Relaxed surfaces of GaCrO3 (C2/m)

Miller indices refer to the conventional cell with roughly a = 12.2 Å, b = 3.0 Å, c = 5.8 Å, beta = 103.8°. A slab's termination, or an adsorbate's site, needn't be the most stable one. Unless it was free, the lattice is the bulk crystal's, which may come from another functional.

A (100) slab with OH added as an adsorbate (8 Cr, 8 Ga, 1 H and 25 O atoms, net moment 1 μB), relaxed in r2SCAN with the first 20 atoms held:
42
Lattice="-6.0835 0 0 -3.0418 -5.8 0 0 0 24.3721" pbc="T T F"
O -6.084 -5.571 5.952
O -3.042 -5.571 5.952
O -6.084 -3.037 5.966
O -3.042 -3.037 5.966
Cr -7.604 -4.305 6.148
Cr -4.563 -4.305 6.148
Ga -6.084 -1.399 6.836
Ga -3.042 -1.399 6.836
O -4.563 -1.395 7.891
O -1.521 -1.395 7.891
O -7.604 -4.322 8.049
O -4.563 -4.322 8.049
Ga -6.084 -4.253 9.071
Ga -3.042 -4.253 9.071
Cr -4.563 -1.414 9.847
Cr -1.521 -1.414 9.847
O -6.084 -2.656 9.95
O -3.042 -2.656 9.95
O -6.084 -0.062 10.01
O -3.042 -0.062 10.01
O -7.612 -4.47 11.944
O -4.555 -4.466 11.929
O -4.555 -1.267 11.868
O -1.528 -1.268 11.863
Cr -6.08 -5.706 12.016
Cr -3.045 -5.719 12.017
Ga -4.53 -2.874 12.833
Ga -1.555 -2.869 12.833
O -6.085 -2.805 13.812
O -3.042 -2.808 13.898
O -3.056 -5.758 13.973
O -6.067 -5.724 13.973
Ga -7.604 -5.728 14.968
Ga -4.561 -5.735 15.038
Cr -6.073 -2.826 15.689
O -7.624 -4.063 15.809
O -4.539 -1.585 15.819
O -4.585 -4.101 15.905
Cr -3.04 -2.831 15.954
O -1.493 -1.549 15.95
O -3.072 -2.823 17.726
H -2.398 -2.213 18.058

A (100) slab (8 Cr, 8 Ga and 24 O atoms), relaxed in r2SCAN with the first 20 atoms held:
40
Lattice="-6.0835 0 0 -3.0418 -5.8 0 0 0 24.3721" pbc="T T F"
O -6.084 -5.571 5.952
O -3.042 -5.571 5.952
O -6.084 -3.037 5.966
O -3.042 -3.037 5.966
Cr -7.604 -4.305 6.148
Cr -4.563 -4.305 6.148
Ga -6.084 -1.399 6.836
Ga -3.042 -1.399 6.836
O -4.563 -1.395 7.891
O -1.521 -1.395 7.891
O -7.604 -4.322 8.049
O -4.563 -4.322 8.049
Ga -6.084 -4.253 9.071
Ga -3.042 -4.253 9.071
Cr -4.563 -1.414 9.847
Cr -1.521 -1.414 9.847
O -6.084 -2.656 9.95
O -3.042 -2.656 9.95
O -6.084 -0.062 10.01
O -3.042 -0.062 10.01
O -7.605 -4.473 11.924
O -4.562 -4.474 11.923
O -4.562 -1.268 11.862
O -1.521 -1.267 11.862
Cr -6.083 -5.715 12.025
Cr -3.042 -5.715 12.025
Ga -4.562 -2.877 12.804
Ga -1.521 -2.876 12.804
O -6.083 -2.808 13.826
O -3.042 -2.807 13.826
O -6.083 -5.736 13.983
O -3.043 -5.737 13.983
Ga -7.604 -5.729 15.036
Ga -4.563 -5.73 15.04
Cr -6.083 -2.823 15.726
Cr -3.041 -2.823 15.725
O -7.605 -4.092 15.908
O -4.563 -4.092 15.908
O -4.562 -1.557 15.923
O -1.521 -1.558 15.924

A (100) slab (8 Cr, 8 Ga and 24 O atoms), relaxed in HSE06+D4 with the first 20 atoms held:
40
Lattice="-6.0835 0 0 -3.0418 -5.8 0 0 0 24.3721" pbc="T T F"
O -6.084 -5.571 5.952
O -3.042 -5.571 5.952
O -6.084 -3.037 5.966
O -3.042 -3.037 5.966
Cr -7.604 -4.305 6.148
Cr -4.563 -4.305 6.148
Ga -6.084 -1.399 6.836
Ga -3.042 -1.399 6.836
O -4.563 -1.395 7.891
O -1.521 -1.395 7.891
O -7.604 -4.322 8.049
O -4.563 -4.322 8.049
Ga -6.084 -4.253 9.071
Ga -3.042 -4.253 9.071
Cr -4.563 -1.414 9.847
Cr -1.521 -1.414 9.847
O -6.084 -2.656 9.95
O -3.042 -2.656 9.95
O -6.084 -0.062 10.01
O -3.042 -0.062 10.01
O -4.563 -1.254 11.837
O -1.521 -1.254 11.837
O -7.604 -4.48 11.896
O -4.563 -4.48 11.896
Cr -6.084 -5.709 12
Cr -3.042 -5.709 12
Ga -4.563 -2.876 12.747
Ga -1.521 -2.876 12.747
O -6.084 -2.805 13.757
O -3.042 -2.805 13.757
O -6.084 -5.732 13.938
O -3.042 -5.732 13.938
Ga -7.604 -5.725 14.978
Ga -4.563 -5.725 14.978
Cr -6.084 -2.82 15.645
Cr -3.042 -2.82 15.645
O -7.604 -4.08 15.823
O -4.563 -4.08 15.823
O -4.563 -1.562 15.84
O -1.521 -1.562 15.84

A (100) slab with OH added as an adsorbate (8 Cr, 8 Ga, 1 H and 25 O atoms, net moment 1 μB), relaxed in HSE06+D4 with the first 20 atoms held:
42
Lattice="-6.0835 0 0 -3.0418 -5.8 0 0 0 24.3721" pbc="T T F"
O -6.084 -5.571 5.952
O -3.042 -5.571 5.952
O -6.084 -3.037 5.966
O -3.042 -3.037 5.966
Cr -7.604 -4.305 6.148
Cr -4.563 -4.305 6.148
Ga -6.084 -1.399 6.836
Ga -3.042 -1.399 6.836
O -4.563 -1.395 7.891
O -1.521 -1.395 7.891
O -7.604 -4.322 8.049
O -4.563 -4.322 8.049
Ga -6.084 -4.253 9.071
Ga -3.042 -4.253 9.071
Cr -4.563 -1.414 9.847
Cr -1.521 -1.414 9.847
O -6.084 -2.656 9.95
O -3.042 -2.656 9.95
O -6.084 -0.062 10.01
O -3.042 -0.062 10.01
O -4.554 -1.255 11.843
O -1.53 -1.255 11.838
O -7.614 -4.476 11.917
O -4.554 -4.472 11.901
Cr -6.08 -5.699 11.991
Cr -3.045 -5.714 11.991
Ga -4.532 -2.873 12.777
Ga -1.553 -2.869 12.777
O -6.085 -2.801 13.742
O -3.042 -2.804 13.835
O -3.057 -5.757 13.928
O -6.067 -5.717 13.928
Ga -7.604 -5.725 14.909
Ga -4.561 -5.73 14.976
Cr -6.072 -2.822 15.611
O -7.634 -4.055 15.728
O -4.53 -1.585 15.736
O -4.577 -4.086 15.818
Cr -3.04 -2.828 15.858
O -1.5 -1.555 15.867
O -3.073 -2.813 17.611
H -2.401 -2.204 17.939
